Relaxed structures from a DFT study of SiClI3 adsorbed on Si-terminated tetragonal MoSi2(112)

They can include metastable forms and reference structures, such as a clean host or a free molecule. Learned potentials proposed many of the starting structures, and made any amorphous part.

A slab (ClI3Mo24Si61), relaxed in rev-vdW-DF2 with the first 48 atoms held:
89
Lattice="12.8556 0 0 -3.222 9.6417 0 0 0 27.5" pbc="T T F"
Si 3.178 3.18 6
Si 9.606 3.18 6
Si -0.039 6.394 6
Si 6.389 6.394 6
Si 3.172 9.608 6
Si 9.6 9.608 6
Si 5.609 2.397 6.673
Si 12.036 2.397 6.673
Si 2.392 5.611 6.673
Si 8.82 5.611 6.673
Si -0.825 8.825 6.673
Si 5.603 8.825 6.673
Mo 1.581 1.583 7.321
Mo 8.009 1.583 7.321
Mo 4.793 4.797 7.321
Mo 11.22 4.797 7.321
Mo 1.576 8.011 7.321
Mo 8.004 8.011 7.321
Si 3.982 0.769 7.968
Si 10.41 0.769 7.968
Si 0.765 3.983 7.968
Si 7.193 3.983 7.968
Si 3.977 7.197 7.968
Si 10.404 7.197 7.968
Si 3.196 3.199 8.641
Si 9.624 3.199 8.641
Si -0.02 6.413 8.641
Si 6.407 6.413 8.641
Si 3.191 9.627 8.641
Si 9.619 9.627 8.641
Mo 5.597 2.385 9.289
Mo 12.024 2.385 9.289
Mo 2.38 5.599 9.289
Mo 8.808 5.599 9.289
Mo -0.836 8.813 9.289
Mo 5.591 8.813 9.289
Si 1.57 1.571 9.937
Si 7.997 1.571 9.937
Si 4.781 4.785 9.937
Si 11.209 4.785 9.937
Si 1.564 7.999 9.937
Si 7.992 7.999 9.937
Si 4 0.787 10.609
Si 10.428 0.787 10.609
Si 0.784 4.001 10.609
Si 7.212 4.001 10.609
Si 3.995 7.215 10.609
Si 10.423 7.215 10.609
Mo 3.188 3.188 11.261
Mo 9.617 3.19 11.262
Mo -0.03 6.402 11.258
Mo 6.403 6.403 11.27
Mo 3.183 9.62 11.263
Mo 9.612 9.615 11.262
Si 12.039 2.405 11.848
Si 2.385 5.621 11.831
Si 5.601 8.841 11.822
Si 5.61 2.401 11.86
Si 8.822 5.613 11.854
Si -0.822 8.828 11.861
Si 1.592 1.567 12.731
Si 8.016 1.573 12.739
Si 4.803 4.782 12.727
Si 11.229 4.784 12.731
Si 1.579 7.998 12.741
Si 8.023 8 12.722
Mo 4.024 0.806 13.169
Mo 10.452 0.805 13.168
Mo 0.808 4.022 13.175
Mo 7.235 4.019 13.174
Mo -2.41 7.235 13.173
Mo 4.017 7.236 13.151
Si 3.225 3.144 13.855
Si 9.649 3.15 13.86
Si 0 6.369 13.852
Si 6.423 6.354 13.87
Si 3.214 9.575 13.863
Si 9.647 9.578 13.86
Si -0.615 2.302 14.323
Si 2.623 5.51 14.285
Si 9.026 5.519 14.336
Si 5.819 8.711 14.283
Si 5.81 2.301 14.355
Si -0.616 8.732 14.364
I 1.722 7.959 17.126
I 4.539 4.963 17.265
I 5.651 8.827 17.357
Si 3.874 7.202 18.068
Cl 3.815 7.208 20.126

A slab (ClI3Mo24Si61), relaxed in rev-vdW-DF2 with the first 48 atoms held:
89
Lattice="12.8556 0 0 -3.222 9.6417 0 0 0 27.5" pbc="T T F"
Si 3.178 3.18 6
Si 9.606 3.18 6
Si -0.039 6.394 6
Si 6.389 6.394 6
Si 3.172 9.608 6
Si 9.6 9.608 6
Si 5.609 2.397 6.673
Si 12.036 2.397 6.673
Si 2.392 5.611 6.673
Si 8.82 5.611 6.673
Si -0.825 8.825 6.673
Si 5.603 8.825 6.673
Mo 1.581 1.583 7.321
Mo 8.009 1.583 7.321
Mo 4.793 4.797 7.321
Mo 11.22 4.797 7.321
Mo 1.576 8.011 7.321
Mo 8.004 8.011 7.321
Si 3.982 0.769 7.968
Si 10.41 0.769 7.968
Si 0.765 3.983 7.968
Si 7.193 3.983 7.968
Si 3.977 7.197 7.968
Si 10.404 7.197 7.968
Si 3.196 3.199 8.641
Si 9.624 3.199 8.641
Si -0.02 6.413 8.641
Si 6.407 6.413 8.641
Si 3.191 9.627 8.641
Si 9.619 9.627 8.641
Mo 5.597 2.385 9.289
Mo 12.024 2.385 9.289
Mo 2.38 5.599 9.289
Mo 8.808 5.599 9.289
Mo -0.836 8.813 9.289
Mo 5.591 8.813 9.289
Si 1.57 1.571 9.937
Si 7.997 1.571 9.937
Si 4.781 4.785 9.937
Si 11.209 4.785 9.937
Si 1.564 7.999 9.937
Si 7.992 7.999 9.937
Si 4 0.787 10.609
Si 10.428 0.787 10.609
Si 0.784 4.001 10.609
Si 7.212 4.001 10.609
Si 3.995 7.215 10.609
Si 10.423 7.215 10.609
Mo 3.192 3.189 11.27
Mo 9.614 3.188 11.258
Mo -0.029 6.406 11.263
Mo 6.4 6.402 11.262
Mo 3.183 9.618 11.262
Mo 9.611 9.616 11.261
Si 12.03 2.407 11.831
Si 2.389 5.627 11.822
Si 5.606 8.833 11.848
Si 5.611 2.399 11.854
Si 8.822 5.614 11.861
Si -0.824 8.829 11.86
Si 1.592 1.568 12.727
Si 8.018 1.57 12.731
Si 4.812 4.786 12.722
Si 11.223 4.784 12.741
Si 1.583 8.001 12.739
Si 8.015 7.995 12.731
Mo 4.024 0.805 13.174
Mo 10.452 0.808 13.175
Mo 0.806 4.022 13.151
Mo 7.234 4.021 13.173
Mo -2.409 7.234 13.169
Mo 4.019 7.233 13.168
Si 3.212 3.14 13.87
Si 9.644 3.155 13.852
Si 0.003 6.361 13.863
Si 6.435 6.364 13.86
Si 3.216 9.578 13.86
Si 9.647 9.571 13.855
Si -0.588 2.295 14.285
Si 5.815 2.305 14.336
Si 2.608 5.497 14.282
Si 5.808 8.73 14.323
Si 9.029 5.518 14.364
Si -0.623 8.729 14.355
I -1.491 4.745 17.127
I 1.321 1.747 17.267
I 2.44 5.612 17.355
Si 0.661 3.989 18.067
Cl 0.603 3.997 20.126

A slab (ClI3Mo24Si61), relaxed in rev-vdW-DF2 with the first 48 atoms held:
89
Lattice="12.8556 0 0 -3.222 9.6417 0 0 0 27.5" pbc="T T F"
Si 3.178 3.18 6
Si 9.606 3.18 6
Si -0.039 6.394 6
Si 6.389 6.394 6
Si 3.172 9.608 6
Si 9.6 9.608 6
Si 5.609 2.397 6.673
Si 12.036 2.397 6.673
Si 2.392 5.611 6.673
Si 8.82 5.611 6.673
Si -0.825 8.825 6.673
Si 5.603 8.825 6.673
Mo 1.581 1.583 7.321
Mo 8.009 1.583 7.321
Mo 4.793 4.797 7.321
Mo 11.22 4.797 7.321
Mo 1.576 8.011 7.321
Mo 8.004 8.011 7.321
Si 3.982 0.769 7.968
Si 10.41 0.769 7.968
Si 0.765 3.983 7.968
Si 7.193 3.983 7.968
Si 3.977 7.197 7.968
Si 10.404 7.197 7.968
Si 3.196 3.199 8.641
Si 9.624 3.199 8.641
Si -0.02 6.413 8.641
Si 6.407 6.413 8.641
Si 3.191 9.627 8.641
Si 9.619 9.627 8.641
Mo 5.597 2.385 9.289
Mo 12.024 2.385 9.289
Mo 2.38 5.599 9.289
Mo 8.808 5.599 9.289
Mo -0.836 8.813 9.289
Mo 5.591 8.813 9.289
Si 1.57 1.571 9.937
Si 7.997 1.571 9.937
Si 4.781 4.785 9.937
Si 11.209 4.785 9.937
Si 1.564 7.999 9.937
Si 7.992 7.999 9.937
Si 4 0.787 10.609
Si 10.428 0.787 10.609
Si 0.784 4.001 10.609
Si 7.212 4.001 10.609
Si 3.995 7.215 10.609
Si 10.423 7.215 10.609
Mo 3.189 3.188 11.262
Mo 9.616 3.193 11.263
Mo -0.028 6.404 11.262
Mo 6.399 6.402 11.261
Mo 3.181 9.616 11.258
Mo 9.615 9.617 11.27
Si 12.034 2.413 11.822
Si 2.395 5.619 11.848
Si 5.596 8.835 11.831
Si 5.611 2.4 11.861
Si 8.821 5.614 11.86
Si -0.822 8.827 11.854
Si 1.601 1.572 12.722
Si 8.012 1.57 12.741
Si 4.804 4.781 12.73
Si 11.227 4.787 12.739
Si 1.585 7.998 12.731
Si 8.015 7.995 12.726
Mo 4.023 0.807 13.173
Mo 10.45 0.808 13.151
Mo 0.808 4.019 13.167
Mo 7.236 4.021 13.169
Mo -2.409 7.233 13.173
Mo 4.019 7.236 13.175
Si 9.647 3.147 13.863
Si 3.224 3.15 13.86
Si 0.005 6.364 13.86
Si 6.436 6.357 13.855
Si 3.212 9.583 13.853
Si 9.635 9.568 13.87
Si -0.603 2.283 14.282
Si 2.598 5.516 14.323
Si -0.618 8.733 14.336
Si 5.835 8.723 14.285
Si 5.819 2.304 14.364
Si 9.021 5.515 14.355
I 8.173 1.516 17.138
I -0.759 2.411 17.349
I 7.789 8.18 17.256
Si 10.335 0.77 18.066
Cl 10.289 0.777 20.124

A slab (ClI3Mo24Si61), relaxed in rev-vdW-DF2 with the first 48 atoms held:
89
Lattice="12.8556 0 0 -3.222 9.6417 0 0 0 27.5" pbc="T T F"
Si 3.178 3.18 6
Si 9.606 3.18 6
Si -0.039 6.394 6
Si 6.389 6.394 6
Si 3.172 9.608 6
Si 9.6 9.608 6
Si 5.609 2.397 6.673
Si 12.036 2.397 6.673
Si 2.392 5.611 6.673
Si 8.82 5.611 6.673
Si -0.825 8.825 6.673
Si 5.603 8.825 6.673
Mo 1.581 1.583 7.321
Mo 8.009 1.583 7.321
Mo 4.793 4.797 7.321
Mo 11.22 4.797 7.321
Mo 1.576 8.011 7.321
Mo 8.004 8.011 7.321
Si 3.982 0.769 7.968
Si 10.41 0.769 7.968
Si 0.765 3.983 7.968
Si 7.193 3.983 7.968
Si 3.977 7.197 7.968
Si 10.404 7.197 7.968
Si 3.196 3.199 8.641
Si 9.624 3.199 8.641
Si -0.02 6.413 8.641
Si 6.407 6.413 8.641
Si 3.191 9.627 8.641
Si 9.619 9.627 8.641
Mo 5.597 2.385 9.289
Mo 12.024 2.385 9.289
Mo 2.38 5.599 9.289
Mo 8.808 5.599 9.289
Mo -0.836 8.813 9.289
Mo 5.591 8.813 9.289
Si 1.57 1.571 9.937
Si 7.997 1.571 9.937
Si 4.781 4.785 9.937
Si 11.209 4.785 9.937
Si 1.564 7.999 9.937
Si 7.992 7.999 9.937
Si 4 0.787 10.609
Si 10.428 0.787 10.609
Si 0.784 4.001 10.609
Si 7.212 4.001 10.609
Si 3.995 7.215 10.609
Si 10.423 7.215 10.609
Mo 3.188 3.193 11.263
Mo 9.617 3.188 11.262
Mo -0.028 6.402 11.261
Mo 6.4 6.404 11.262
Mo 3.187 9.617 11.27
Mo 9.609 9.616 11.258
Si 5.606 2.413 11.822
Si 8.822 5.619 11.848
Si -0.831 8.834 11.832
Si 12.038 2.4 11.861
Si 2.393 5.614 11.86
Si 5.605 8.827 11.854
Si 1.585 1.57 12.741
Si 8.028 1.572 12.722
Si 4.8 4.788 12.74
Si 11.231 4.781 12.731
Si 1.587 7.995 12.726
Si 8.012 7.998 12.731
Mo 4.022 0.808 13.151
Mo 10.451 0.807 13.173
Mo 0.808 4.02 13.169
Mo 7.236 4.019 13.167
Mo -2.409 7.236 13.175
Mo 4.019 7.233 13.173
Si 3.219 3.148 13.863
Si 9.652 3.151 13.86
Si 0.008 6.358 13.855
Si 6.433 6.365 13.86
Si 3.207 9.568 13.869
Si 9.639 9.583 13.853
Si 5.824 2.284 14.281
Si 9.024 5.517 14.323
Si -0.594 8.723 14.286
Si 5.807 8.734 14.336
Si -0.611 2.305 14.363
Si 2.591 5.517 14.356
I 1.765 1.488 17.152
I 1.397 8.167 17.24
I 5.683 2.403 17.351
Si 3.934 0.75 18.066
Cl 3.894 0.744 20.124

A slab (ClI3Mo24Si61), relaxed in rev-vdW-DF2 with the first 48 atoms held:
89
Lattice="12.8556 0 0 -3.222 9.6417 0 0 0 27.5" pbc="T T F"
Si 3.178 3.18 6
Si 9.606 3.18 6
Si -0.039 6.394 6
Si 6.389 6.394 6
Si 3.172 9.608 6
Si 9.6 9.608 6
Si 5.609 2.397 6.673
Si 12.036 2.397 6.673
Si 2.392 5.611 6.673
Si 8.82 5.611 6.673
Si -0.825 8.825 6.673
Si 5.603 8.825 6.673
Mo 1.581 1.583 7.321
Mo 8.009 1.583 7.321
Mo 4.793 4.797 7.321
Mo 11.22 4.797 7.321
Mo 1.576 8.011 7.321
Mo 8.004 8.011 7.321
Si 3.982 0.769 7.968
Si 10.41 0.769 7.968
Si 0.765 3.983 7.968
Si 7.193 3.983 7.968
Si 3.977 7.197 7.968
Si 10.404 7.197 7.968
Si 3.196 3.199 8.641
Si 9.624 3.199 8.641
Si -0.02 6.413 8.641
Si 6.407 6.413 8.641
Si 3.191 9.627 8.641
Si 9.619 9.627 8.641
Mo 5.597 2.385 9.289
Mo 12.024 2.385 9.289
Mo 2.38 5.599 9.289
Mo 8.808 5.599 9.289
Mo -0.836 8.813 9.289
Mo 5.591 8.813 9.289
Si 1.57 1.571 9.937
Si 7.997 1.571 9.937
Si 4.781 4.785 9.937
Si 11.209 4.785 9.937
Si 1.564 7.999 9.937
Si 7.992 7.999 9.937
Si 4 0.787 10.609
Si 10.428 0.787 10.609
Si 0.784 4.001 10.609
Si 7.212 4.001 10.609
Si 3.995 7.215 10.609
Si 10.423 7.215 10.609
Mo 3.189 3.188 11.262
Mo 9.616 3.193 11.263
Mo -0.028 6.404 11.262
Mo 6.399 6.402 11.261
Mo 3.181 9.616 11.258
Mo 9.615 9.617 11.27
Si 12.034 2.413 11.822
Si 2.395 5.619 11.848
Si 5.597 8.834 11.831
Si 5.611 2.4 11.861
Si 8.821 5.615 11.86
Si -0.823 8.827 11.854
Si 1.601 1.572 12.722
Si 8.012 1.57 12.741
Si 4.803 4.781 12.731
Si 11.227 4.787 12.739
Si 1.585 7.998 12.731
Si 8.015 7.995 12.727
Mo 4.023 0.807 13.173
Mo 10.45 0.808 13.151
Mo 0.808 4.019 13.167
Mo 7.236 4.021 13.169
Mo -2.409 7.233 13.173
Mo 4.019 7.236 13.175
Si 9.647 3.147 13.863
Si 3.224 3.15 13.86
Si 0.005 6.364 13.86
Si 6.436 6.357 13.855
Si 3.211 9.583 13.853
Si 9.635 9.568 13.87
Si -0.603 2.283 14.282
Si 2.597 5.516 14.323
Si -0.618 8.733 14.336
Si 5.834 8.723 14.285
Si 5.818 2.304 14.364
Si 9.021 5.516 14.355
I 8.171 1.519 17.133
I 7.786 8.183 17.259
I -0.762 2.412 17.351
Si 10.33 0.775 18.066
Cl 10.279 0.781 20.124

A slab (ClI3Mo24Si61), relaxed in rev-vdW-DF2 with the first 48 atoms held:
89
Lattice="12.8556 0 0 -3.222 9.6417 0 0 0 27.5" pbc="T T F"
Si 3.178 3.18 6
Si 9.606 3.18 6
Si -0.039 6.394 6
Si 6.389 6.394 6
Si 3.172 9.608 6
Si 9.6 9.608 6
Si 5.609 2.397 6.673
Si 12.036 2.397 6.673
Si 2.392 5.611 6.673
Si 8.82 5.611 6.673
Si -0.825 8.825 6.673
Si 5.603 8.825 6.673
Mo 1.581 1.583 7.321
Mo 8.009 1.583 7.321
Mo 4.793 4.797 7.321
Mo 11.22 4.797 7.321
Mo 1.576 8.011 7.321
Mo 8.004 8.011 7.321
Si 3.982 0.769 7.968
Si 10.41 0.769 7.968
Si 0.765 3.983 7.968
Si 7.193 3.983 7.968
Si 3.977 7.197 7.968
Si 10.404 7.197 7.968
Si 3.196 3.199 8.641
Si 9.624 3.199 8.641
Si -0.02 6.413 8.641
Si 6.407 6.413 8.641
Si 3.191 9.627 8.641
Si 9.619 9.627 8.641
Mo 5.597 2.385 9.289
Mo 12.024 2.385 9.289
Mo 2.38 5.599 9.289
Mo 8.808 5.599 9.289
Mo -0.836 8.813 9.289
Mo 5.591 8.813 9.289
Si 1.57 1.571 9.937
Si 7.997 1.571 9.937
Si 4.781 4.785 9.937
Si 11.209 4.785 9.937
Si 1.564 7.999 9.937
Si 7.992 7.999 9.937
Si 4 0.787 10.609
Si 10.428 0.787 10.609
Si 0.784 4.001 10.609
Si 7.212 4.001 10.609
Si 3.995 7.215 10.609
Si 10.423 7.215 10.609
Mo 3.192 3.188 11.26
Mo 9.615 3.198 11.268
Mo -0.024 6.404 11.26
Mo 6.402 6.405 11.266
Mo 3.183 9.619 11.262
Mo 9.622 9.62 11.261
Si 5.601 2.408 11.849
Si 12.037 2.405 11.835
Si 2.392 5.617 11.846
Si 8.821 5.612 11.84
Si -0.821 8.829 11.842
Si 5.601 8.831 11.842
Si 1.59 1.577 12.729
Si 8.027 1.563 12.718
Si 4.799 4.783 12.734
Si 1.581 7.996 12.724
Si 8.014 8 12.74
Si 11.222 4.781 12.753
Mo 10.448 0.791 13.123
Mo 4.021 0.803 13.176
Mo 0.798 4.01 13.157
Mo 7.23 4.021 13.17
Mo 4.016 7.232 13.167
Mo 10.438 7.221 13.157
Si 3.209 3.144 13.863
Si 9.616 3.107 13.901
Si -0.009 6.354 13.863
Si 6.424 6.362 13.856
Si 3.217 9.549 13.861
Si 9.608 9.574 13.861
Si 5.877 2.265 14.312
Si 2.57 5.53 14.307
Si -0.68 8.747 14.297
Si -0.662 2.307 14.361
Si 9.036 5.497 14.392
Si 5.86 8.713 14.394
Si 9.255 2.454 16.829
I 9.058 5.418 16.994
I 5.799 8.991 16.956
I 11.989 2.379 17.07
Cl 8.746 2.377 18.894
